Relaxed structures from a DFT study of O on N's site next to Zr on Al's site in AlN (P63mc)

They can include metastable forms, forms that only their symmetry keeps from distorting, and reference structures, such as a clean host or a free molecule. Many lattices were held, and may come from another functional. Learned potentials proposed many of the starting structures, and made any amorphous part.

A supercell with the defect (35 Al, 35 N, 1 O and 1 Zr atoms, net moment 2 μB), relaxed in HSE06:
72
Lattice="-7.7678 -2.6908 -4.9789 7.7678 2.6908 -4.9789 4.6607 -8.0725 4.9789" pbc="T T T"
N 1.583 -0.885 -8.09
N -1.557 -0.941 -8.013
Al 0.067 -1.818 -7.505
N -1.541 -4.467 -5.567
N 1.585 -4.528 -5.56
N 4.671 -4.482 -5.561
N -3.322 -1.928 -5.638
N 0.215 -1.93 -5.641
N 3.151 -1.797 -5.576
N 4.652 0.895 -5.562
Zr -1.554 -0.828 -5.324
Al 1.555 -6.295 -4.962
Al 4.639 -6.271 -4.965
Al -3.137 -3.633 -4.971
Al 0.043 -3.629 -4.967
Al 3.115 -3.587 -4.98
Al 1.61 -0.917 -4.972
Al 4.682 -0.903 -4.989
Al 6.206 1.785 -4.966
N -4.658 -6.278 -3.072
N -1.538 -6.278 -3.067
N 1.554 -6.274 -3.062
N 4.651 -6.263 -3.064
N 7.748 -6.283 -3.064
N -3.097 -3.592 -3.077
N 0.006 -3.585 -3.076
N 3.109 -3.589 -3.082
N 6.223 -3.582 -3.08
N 1.56 -0.894 -3.075
N 4.661 -0.922 -3.101
N 7.78 -0.918 -3.101
N -1.558 -0.866 -3.038
Al -3.101 -7.159 -2.475
Al 0.018 -7.188 -2.476
Al 3.106 -7.168 -2.504
Al 6.187 -7.188 -2.482
Al -4.65 -4.479 -2.49
Al -1.544 -4.48 -2.49
Al 1.555 -4.471 -2.49
Al 4.666 -4.463 -2.489
Al 7.766 -4.488 -2.488
Al -3.097 -1.784 -2.503
Al -0.018 -1.778 -2.503
Al 3.109 -1.8 -2.488
Al 6.221 -1.783 -2.492
Al 9.327 -1.791 -2.471
Al 4.591 0.867 -2.525
N -1.608 -9.856 -0.596
N 0.028 -7.18 -0.568
N 6.177 -7.177 -0.577
O 3.106 -6.714 -0.586
N -1.538 -4.487 -0.596
N 7.768 -4.483 -0.59
N 10.866 -4.492 -0.554
N 1.533 -4.43 -0.596
N 4.688 -4.415 -0.588
N -0.013 -1.778 -0.586
N 3.086 -1.822 -0.596
Al -0.06 -8.993 0.015
Al -1.55 -6.273 0.005
Al 7.76 -6.277 -0.013
Al 1.482 -6.16 0.04
Al 4.728 -6.154 0.037
Al -0.012 -3.559 -0.009
Al 3.099 -3.578 0.007
Al 6.24 -3.556 0.01
Al 1.552 -0.889 -0.023
N 1.556 -6.274 1.905
N 4.646 -6.262 1.903
N 7.733 -6.269 1.872
Al 3.102 -7.18 2.517
Al 6.198 -7.174 2.489

A supercell with the defect (35 Al, 35 N, 1 O and 1 Zr atoms, net moment 2 μB), relaxed in PBEsol:
72
Lattice="-7.7678 -2.6908 -4.9789 7.7678 2.6908 -4.9789 4.6607 -8.0725 4.9789" pbc="T T T"
N 1.584 -0.886 -8.092
N -1.558 -0.943 -8.016
Al 0.064 -1.813 -7.507
N -1.54 -4.468 -5.567
N 1.583 -4.526 -5.56
N 4.671 -4.481 -5.56
N -3.309 -1.923 -5.63
N 0.201 -1.925 -5.635
N 3.148 -1.796 -5.576
N 4.655 0.896 -5.569
Zr -1.554 -0.83 -5.323
Al 1.555 -6.295 -4.963
Al 4.639 -6.271 -4.966
Al -3.133 -3.637 -4.967
Al 0.039 -3.632 -4.963
Al 3.113 -3.586 -4.979
Al 1.608 -0.914 -4.969
Al 4.682 -0.901 -4.99
Al 6.206 1.784 -4.964
N -4.657 -6.279 -3.071
N -1.535 -6.28 -3.065
N 1.556 -6.271 -3.064
N 4.65 -6.26 -3.066
N 7.745 -6.285 -3.061
N -3.097 -3.594 -3.074
N 0.005 -3.585 -3.073
N 3.109 -3.587 -3.082
N 6.223 -3.581 -3.078
N -1.559 -0.865 -3.068
N 1.559 -0.894 -3.073
N 4.662 -0.919 -3.101
N 7.78 -0.915 -3.101
Al -3.1 -7.159 -2.474
Al 0.024 -7.191 -2.474
Al 3.106 -7.171 -2.504
Al 6.181 -7.19 -2.481
Al -4.651 -4.48 -2.491
Al -1.543 -4.482 -2.488
Al 1.556 -4.471 -2.49
Al 4.666 -4.463 -2.49
Al 7.764 -4.489 -2.487
Al -3.098 -1.785 -2.511
Al -0.02 -1.777 -2.51
Al 3.11 -1.799 -2.488
Al 6.221 -1.782 -2.492
Al 9.326 -1.789 -2.472
Al 4.593 0.872 -2.526
N -1.605 -9.855 -0.596
N 0.027 -7.182 -0.565
N 6.177 -7.179 -0.575
O 3.105 -6.725 -0.58
N -1.537 -4.488 -0.594
N 7.768 -4.483 -0.589
N 10.867 -4.494 -0.558
N 1.534 -4.43 -0.597
N 4.687 -4.416 -0.589
N -0.014 -1.775 -0.593
N 3.088 -1.82 -0.596
Al -0.059 -8.991 0.019
Al -1.55 -6.273 0.006
Al 7.762 -6.278 -0.016
Al 1.479 -6.162 0.043
Al 4.73 -6.156 0.04
Al -0.012 -3.557 -0.011
Al 3.1 -3.58 0.008
Al 6.24 -3.558 0.012
Al 1.553 -0.889 -0.025
N 1.555 -6.274 1.908
N 4.646 -6.263 1.907
N 7.732 -6.27 1.871
Al 3.102 -7.179 2.513
Al 6.199 -7.174 2.49

A supercell with the defect (35 Al, 35 N, 1 O and 1 Zr atoms, net moment 2 μB), relaxed in RPBE:
72
Lattice="-7.7678 -2.6908 -4.9789 7.7678 2.6908 -4.9789 4.6607 -8.0725 4.9789" pbc="T T T"
N 1.585 -0.886 -8.093
N -1.558 -0.952 -8.029
Al 0.064 -1.812 -7.51
N -1.54 -4.467 -5.568
N 1.585 -4.527 -5.559
N 4.67 -4.482 -5.559
N -3.313 -1.927 -5.632
N 0.205 -1.928 -5.637
N 3.149 -1.797 -5.577
N 4.653 0.895 -5.571
Zr -1.554 -0.827 -5.317
Al 1.556 -6.296 -4.961
Al 4.638 -6.271 -4.964
Al -3.134 -3.64 -4.969
Al 0.041 -3.634 -4.965
Al 3.114 -3.587 -4.979
Al 1.609 -0.914 -4.972
Al 4.682 -0.901 -4.99
Al 6.206 1.783 -4.972
N -4.656 -6.28 -3.071
N -1.533 -6.28 -3.064
N 1.558 -6.272 -3.062
N 4.647 -6.262 -3.064
N 7.744 -6.285 -3.062
N -3.096 -3.593 -3.076
N 0.005 -3.584 -3.075
N 3.108 -3.588 -3.082
N 6.222 -3.581 -3.078
N -1.56 -0.863 -3.059
N 1.559 -0.894 -3.075
N 4.661 -0.921 -3.101
N 7.78 -0.916 -3.101
Al -3.098 -7.159 -2.474
Al 0.026 -7.191 -2.472
Al 3.106 -7.182 -2.497
Al 6.179 -7.19 -2.48
Al -4.651 -4.48 -2.492
Al -1.543 -4.482 -2.489
Al 1.556 -4.472 -2.491
Al 4.665 -4.464 -2.489
Al 7.763 -4.489 -2.487
Al -3.101 -1.785 -2.51
Al -0.018 -1.778 -2.51
Al 3.109 -1.799 -2.489
Al 6.221 -1.782 -2.493
Al 9.326 -1.789 -2.471
Al 4.594 0.872 -2.529
N -1.606 -9.855 -0.596
N 0.025 -7.181 -0.564
N 6.18 -7.178 -0.575
O 3.106 -6.708 -0.565
N -1.538 -4.488 -0.595
N 7.769 -4.483 -0.589
N 10.867 -4.494 -0.558
N 1.531 -4.426 -0.597
N 4.69 -4.412 -0.588
N -0.013 -1.775 -0.596
N 3.087 -1.821 -0.597
Al -0.061 -8.991 0.017
Al -1.552 -6.273 0.006
Al 7.763 -6.277 -0.017
Al 1.473 -6.158 0.045
Al 4.736 -6.152 0.042
Al -0.014 -3.556 -0.01
Al 3.1 -3.581 0.008
Al 6.243 -3.556 0.012
Al 1.553 -0.889 -0.026
N 1.553 -6.274 1.91
N 4.648 -6.262 1.909
N 7.732 -6.27 1.871
Al 3.102 -7.175 2.515
Al 6.2 -7.174 2.49

A supercell with the defect (35 Al, 35 N, 1 O and 1 Zr atoms, net moment 2 μB), relaxed in r2SCAN:
72
Lattice="-7.7678 -2.6908 -4.9789 7.7678 2.6908 -4.9789 4.6607 -8.0725 4.9789" pbc="T T T"
N 1.583 -0.886 -8.091
N -1.557 -0.961 -8.037
Al 0.064 -1.815 -7.511
N -1.54 -4.468 -5.569
N 1.585 -4.527 -5.559
N 4.671 -4.483 -5.56
N -3.313 -1.928 -5.638
N 0.206 -1.93 -5.643
N 3.148 -1.798 -5.577
N 4.651 0.894 -5.569
Zr -1.554 -0.819 -5.318
Al 1.559 -6.296 -4.959
Al 4.639 -6.272 -4.962
Al -3.135 -3.637 -4.973
Al 0.042 -3.632 -4.968
Al 3.115 -3.588 -4.978
Al 1.608 -0.915 -4.975
Al 4.679 -0.903 -4.989
Al 6.206 1.783 -4.976
N -4.656 -6.279 -3.072
N -1.535 -6.278 -3.066
N 1.56 -6.275 -3.061
N 4.646 -6.265 -3.063
N 7.746 -6.284 -3.067
N -3.096 -3.592 -3.079
N 0.006 -3.585 -3.078
N 3.108 -3.589 -3.082
N 6.221 -3.583 -3.079
N 1.558 -0.894 -3.079
N 4.659 -0.923 -3.102
N 7.78 -0.918 -3.101
N -1.559 -0.862 -3.043
Al -3.099 -7.158 -2.473
Al 0.024 -7.189 -2.473
Al 3.106 -7.188 -2.486
Al 6.182 -7.188 -2.481
Al -4.65 -4.48 -2.492
Al -1.543 -4.48 -2.49
Al 1.556 -4.474 -2.49
Al 4.664 -4.466 -2.488
Al 7.764 -4.488 -2.486
Al -3.102 -1.785 -2.506
Al -0.016 -1.778 -2.506
Al 3.107 -1.8 -2.489
Al 6.22 -1.784 -2.494
Al 9.327 -1.79 -2.471
Al 4.594 0.869 -2.53
N -1.605 -9.857 -0.595
N 0.026 -7.179 -0.566
N 6.179 -7.175 -0.576
O 3.106 -6.697 -0.553
N -1.539 -4.487 -0.596
N 7.77 -4.483 -0.588
N 10.868 -4.492 -0.559
N 1.531 -4.427 -0.597
N 4.69 -4.412 -0.588
N -0.011 -1.778 -0.594
N 3.086 -1.82 -0.597
Al -0.059 -8.992 0.013
Al -1.552 -6.273 0.007
Al 7.762 -6.277 -0.013
Al 1.478 -6.156 0.044
Al 4.732 -6.149 0.042
Al -0.013 -3.558 -0.009
Al 3.099 -3.578 0.007
Al 6.242 -3.556 0.011
Al 1.552 -0.89 -0.023
N 1.552 -6.273 1.909
N 4.65 -6.26 1.908
N 7.734 -6.27 1.873
Al 3.102 -7.173 2.517
Al 6.199 -7.174 2.49
